Relaxed point defects in HfZr4O (C2/c)

Each is one defect in a periodic cell, named by the atoms that it adds and removes. Nearby atoms may have rearranged, and its site needn't be the most stable one. Unless it was free, the lattice is the bulk crystal's, which may come from another functional.

One interstitial He atom (HeHf8O8Zr32), relaxed in r2SCAN with the lattice free:
49
Lattice="5.5709 -2.8057 5.9071 8.706 2.8585 -5.8776 0.042 11.3229 0.0084" pbc="T T T"
Hf 8.306 3.369 -4.408
Hf 8.326 9.033 -4.389
Zr 9.429 6.231 -3.243
Zr 9.45 11.876 -3.236
O 11.459 1.465 -2.925
O 4.367 4.295 -2.937
O 11.5 7.148 -2.905
Zr 6.43 5.196 -2.611
Zr 6.436 10.864 -2.62
Zr 10.544 3.324 -2.013
Zr 3.453 6.151 -2.025
Zr 10.569 8.994 -2.009
Zr 3.442 11.804 -2.033
Hf 7.531 2.399 -1.458
Hf 7.552 8.062 -1.45
Zr 11.6 0.49 -0.885
Zr 4.477 3.312 -0.906
Zr 11.614 6.172 -0.869
Zr 4.512 8.976 -0.891
Zr 1.489 2.367 -0.303
Zr 8.655 5.23 -0.28
Zr 1.537 8.023 -0.285
Zr 8.668 10.884 -0.275
O 3.562 1.446 -0.001
O 10.71 4.308 0.027
O 3.608 7.123 0.022
O 10.732 9.969 0.038
Zr 5.642 0.551 0.279
Zr 5.667 6.213 0.323
Zr 12.796 9.053 0.341
Zr 12.76 3.382 0.36
Zr 2.647 -0.412 0.918
Zr 9.79 2.452 0.937
Zr 2.68 5.274 0.923
Zr 9.804 8.121 0.941
Hf 6.764 3.395 1.463
Hf 6.762 9.023 1.496
Zr 3.666 2.463 2.001
Zr 10.856 -0.378 2.073
Zr 10.865 5.287 2.074
Zr 3.741 8.07 2.066
Zr 7.89 0.548 2.63
Zr 7.874 6.219 2.667
O 9.94 7.14 2.974
Zr 4.829 -0.578 3.285
He 4.885 1.445 3.308
Zr 4.867 5.201 3.291
Hf 6.092 2.467 4.534
Hf 5.987 8.041 4.453

One interstitial N atom (Hf12NO12Zr48), relaxed in r2SCAN with the lattice free:
73
Lattice="5.5701 8.4617 5.9166 -5.5801 8.4703 -5.9195 -14.2422 0.0084 -0.0472" pbc="T T T"
Zr -17.2 8.036 -5.057
Hf -5.969 8.943 -4.451
Zr -8.997 8.026 -3.896
Zr -16.053 10.855 -3.891
N -14.029 9.905 -3.576
Zr -4.85 6.139 -3.273
Zr -11.986 9.006 -3.311
Zr -4.854 11.774 -3.285
O -17.022 7.061 -3.008
O -9.905 9.868 -2.98
Zr -7.851 5.155 -2.678
Zr -14.989 8.042 -2.722
Zr -7.847 10.789 -2.677
Zr -3.707 3.261 -2.06
Zr -10.83 6.088 -2.082
Zr -3.716 8.907 -2.06
Zr -10.811 11.732 -2.076
Hf -13.891 10.809 -1.552
Hf -6.75 2.343 -1.509
Hf -13.848 5.168 -1.532
Hf -6.74 7.981 -1.503
Hf -6.753 13.619 -1.507
Zr -9.755 3.268 -0.964
Zr -9.758 14.555 -0.95
Zr -2.633 6.081 -0.923
Zr -9.754 8.903 -0.942
Zr -2.645 11.732 -0.927
Zr -12.737 2.335 -0.35
Zr -12.746 13.632 -0.356
Zr -5.619 5.16 -0.33
Zr -12.745 7.98 -0.341
Zr -5.624 10.793 -0.341
Zr -5.646 16.437 -0.322
O -10.681 1.421 -0.043
O -3.561 4.232 -0.023
O -10.684 7.056 -0.04
O -3.561 9.873 -0.02
O -10.69 12.703 -0.038
O -3.577 15.52 -0.022
Zr -8.628 0.525 0.301
Zr -1.497 3.313 0.291
Zr -8.625 6.128 0.273
Zr -1.498 8.948 0.295
Zr -8.626 11.777 0.276
Zr -1.511 14.602 0.292
Zr -4.482 2.388 0.9
Zr -11.607 5.208 0.872
Zr -4.48 8.023 0.89
Zr -11.614 10.85 0.865
Zr -4.489 13.666 0.886
Hf -7.489 3.265 1.434
Hf -7.505 8.939 1.435
Hf -7.502 14.579 1.431
Hf -0.389 6.113 1.465
Hf -0.384 11.769 1.467
Zr -3.412 5.203 2.019
Zr -10.542 8.026 2.005
Zr -3.417 10.847 2.016
Zr -10.545 13.677 1.996
Zr -6.394 6.126 2.613
Zr 0.722 8.955 2.642
Zr -6.398 11.772 2.608
O -11.462 4.228 2.898
O -4.337 7.05 2.926
O -4.341 12.699 2.919
O 2.779 9.873 2.953
Zr -9.406 5.167 3.226
Zr -2.276 7.966 3.245
Zr -9.401 10.796 3.221
Zr -5.253 8.897 3.835
Zr 1.857 6.077 3.858
Hf -8.287 7.997 4.383
Zr 2.93 8.898 4.992

One interstitial F atom (FHf12O12Zr48), relaxed in r2SCAN with the lattice free:
73
Lattice="5.5682 8.4885 5.905 -5.5723 8.4912 -5.905 -14.2442 0.0035 -0.0335" pbc="T T T"
Zr -17.124 8.09 -5.041
Hf -6.017 9.075 -4.393
Zr -8.98 8.063 -3.892
Zr -16.098 10.9 -3.898
Zr -11.961 9 -3.286
Zr -4.856 11.849 -3.269
Zr -4.849 6.144 -3.194
O -9.899 4.263 -2.978
O -17.034 7.093 -3
O -9.894 9.908 -2.973
Zr -7.829 5.164 -2.686
Zr -14.969 8.003 -2.691
Zr -7.846 10.848 -2.65
Zr -10.821 6.118 -2.076
Zr -3.706 8.957 -2.058
Zr -10.811 11.771 -2.084
Zr -3.696 3.287 -2.047
Hf -6.716 2.358 -1.5
Hf -13.854 5.195 -1.511
Hf -6.709 8.006 -1.496
Hf -13.843 10.847 -1.516
Hf -6.743 13.69 -1.498
Zr -9.746 3.289 -0.936
Zr -2.645 6.116 -0.912
Zr -9.764 8.941 -0.933
Zr -2.643 11.785 -0.922
Zr -9.774 14.616 -0.925
Zr -12.705 13.627 -0.363
Zr -12.732 2.341 -0.342
Zr -5.614 5.156 -0.312
Zr -12.745 7.998 -0.341
Zr -5.616 10.832 -0.331
Zr -5.624 16.489 -0.327
O -10.663 1.434 -0.03
O -3.554 4.252 -0.003
O -10.683 7.085 -0.034
O -3.552 9.92 -0.018
O -10.679 12.736 -0.034
O -3.576 15.57 -0.026
Zr -8.599 0.528 0.275
Zr -1.488 3.356 0.31
Zr -8.624 6.174 0.286
Zr -1.493 9.008 0.285
Zr -8.613 11.848 0.282
Zr -1.559 14.647 0.302
F -13.686 15.546 0.527
Zr -4.46 2.385 0.883
Zr -11.601 5.226 0.862
Zr -4.473 8.059 0.881
Zr -11.59 10.88 0.865
Zr -4.498 13.711 0.88
Hf -7.515 8.997 1.425
Hf -7.516 14.653 1.449
Hf -7.496 3.324 1.456
Hf -0.387 6.163 1.463
Hf -0.378 11.806 1.465
Zr -3.419 5.234 2.032
Zr -10.534 8.064 2.004
Zr -3.412 10.89 2.02
Zr -10.532 13.709 2.014
Zr -6.414 6.182 2.642
Zr 0.729 9.006 2.632
Zr -6.395 11.834 2.625
O -11.456 4.261 2.909
O -4.344 7.092 2.932
O -11.452 9.92 2.91
Zr -9.397 5.178 3.22
Zr -2.277 8.01 3.236
Zr -9.392 10.832 3.218
Zr 1.857 6.115 3.834
Zr -5.259 8.956 3.832
Hf -8.279 8.056 4.304
Zr 2.929 8.938 4.981

One interstitial C atom (CHf12O12Zr48), relaxed in r2SCAN with the lattice free:
73
Lattice="5.5829 8.4643 5.9213 -5.5818 8.4646 -5.9228 -14.2642 -0.0009 -0.0439" pbc="T T T"
Zr -17.243 8.031 -5.082
Hf -5.995 8.92 -4.43
Zr -9.004 8.042 -3.912
Zr -16.123 10.862 -3.93
Zr -4.838 6.173 -3.3
Zr -11.984 8.968 -3.299
Zr -4.842 11.774 -3.285
O -9.913 4.245 -2.99
O -17.048 7.072 -3.012
O -9.919 9.885 -2.985
Zr -7.846 5.169 -2.686
Zr -14.985 7.985 -2.699
Zr -7.862 10.821 -2.678
Zr -3.714 3.272 -2.057
Zr -10.843 6.088 -2.078
Zr -10.845 11.731 -2.082
Zr -3.707 8.918 -2.04
Hf -6.728 2.341 -1.498
Hf -13.87 5.184 -1.52
Hf -6.723 8 -1.489
Hf -13.882 10.816 -1.521
Hf -6.738 13.634 -1.507
Zr -9.753 14.555 -0.955
Zr -9.758 3.273 -0.949
Zr -2.639 6.086 -0.924
Zr -9.772 8.915 -0.949
Zr -2.635 11.741 -0.928
Zr -12.737 2.364 -0.366
Zr -12.751 7.984 -0.36
Zr -12.726 13.683 -0.355
Zr -5.624 5.153 -0.335
Zr -5.618 10.81 -0.335
Zr -5.638 16.439 -0.337
O -10.677 1.422 -0.038
O -3.558 4.24 -0.016
O -10.687 7.068 -0.043
O -3.557 9.891 -0.009
O -10.688 12.705 -0.046
O -3.585 15.522 -0.031
Zr -8.628 0.499 0.279
Zr -1.499 3.313 0.296
Zr -8.628 6.148 0.265
Zr -1.498 8.959 0.303
Zr -8.625 11.787 0.264
Zr -1.504 14.648 0.307
C -13.706 15.552 0.52
Zr -4.487 2.398 0.897
Zr -11.612 5.215 0.861
Zr -4.481 8.039 0.894
Zr -11.61 10.863 0.868
Zr -4.488 13.679 0.889
Hf -7.51 3.304 1.45
Hf -7.516 8.963 1.44
Hf -7.508 14.596 1.445
Hf -0.385 6.127 1.476
Hf -0.397 11.757 1.488
Zr -3.415 5.214 2.018
Zr -10.54 8.038 1.998
Zr -3.416 10.859 2.022
Zr -10.52 13.681 2.002
Zr -6.398 6.134 2.606
Zr 0.734 8.96 2.633
Zr -6.396 11.787 2.619
O -11.468 4.242 2.907
O -4.335 7.062 2.929
O -11.466 9.887 2.902
Zr -9.402 5.163 3.191
Zr -2.271 7.985 3.248
Zr -9.409 10.817 3.218
Zr -5.251 8.917 3.842
Zr 1.863 6.086 3.854
Hf -8.254 8.001 4.394
Zr 2.907 8.918 4.989

One interstitial B atom (BHf12O12Zr48), relaxed in r2SCAN with the lattice free:
73
Lattice="5.5775 8.4557 5.9245 -5.5998 8.4709 -5.9253 -14.2893 0.0187 -0.0355" pbc="T T T"
Zr -17.198 8.036 -5.054
Hf -5.97 8.934 -4.487
Zr -9 8.018 -3.918
Zr -16.124 10.864 -3.929
Zr -4.816 6.1 -3.296
Zr -11.996 8.958 -3.314
Zr -4.832 11.744 -3.286
O -17.054 7.067 -3.015
O -9.926 9.87 -2.993
O -17.059 12.702 -3.007
Zr -7.845 5.158 -2.675
Zr -14.988 7.982 -2.698
Zr -7.869 10.777 -2.703
Zr -3.692 3.251 -2.053
Zr -10.836 6.075 -2.072
Zr -10.871 11.732 -2.082
Zr -3.67 8.89 -2.05
Hf -6.664 7.985 -1.577
Hf -6.723 2.339 -1.511
Hf -13.874 5.18 -1.526
Hf -13.878 10.808 -1.526
Hf -6.728 13.634 -1.525
Zr -9.757 3.26 -0.94
Zr -2.614 6.067 -0.938
Zr -9.785 8.924 -0.939
Zr -2.599 11.71 -0.929
Zr -9.776 14.539 -0.946
B -7.665 9.836 -0.585
Zr -12.764 7.968 -0.353
Zr -5.555 10.771 -0.354
Zr -12.745 2.33 -0.343
Zr -5.61 5.157 -0.334
Zr -12.775 13.622 -0.345
Zr -5.624 16.426 -0.342
O -10.683 1.412 -0.034
O -3.546 4.229 -0.022
O -10.709 7.054 -0.028
O -3.501 9.863 -0.007
O -10.721 12.703 -0.031
O -3.563 15.498 -0.026
Zr -8.62 0.491 0.284
Zr -1.475 3.317 0.294
Zr -8.64 6.115 0.289
Zr -1.459 8.948 0.306
Zr -8.686 11.748 0.323
Zr -1.501 14.578 0.307
Zr -4.47 2.382 0.881
Zr -11.623 5.205 0.874
Zr -4.431 8.014 0.895
Zr -11.655 10.857 0.886
Zr -4.486 13.648 0.893
Hf -7.505 3.298 1.443
Hf -7.509 14.583 1.447
Hf -0.368 6.113 1.463
Hf -7.537 8.921 1.541
Hf -0.367 11.751 1.467
Zr -3.395 5.201 2.016
Zr -10.557 8.034 2.003
Zr -3.39 10.845 2.034
Zr -10.556 13.68 2.004
Zr -6.379 6.119 2.632
Zr 0.748 8.931 2.648
Zr -6.401 11.773 2.667
O -4.321 7.044 2.945
O -11.478 9.88 2.926
O -4.329 12.687 2.939
Zr -9.397 5.162 3.231
Zr -2.256 7.965 3.254
Zr -9.415 10.807 3.254
Zr 1.904 6.054 3.869
Zr -5.245 8.888 3.852
Hf -8.288 7.972 4.428
Zr 2.955 8.881 5
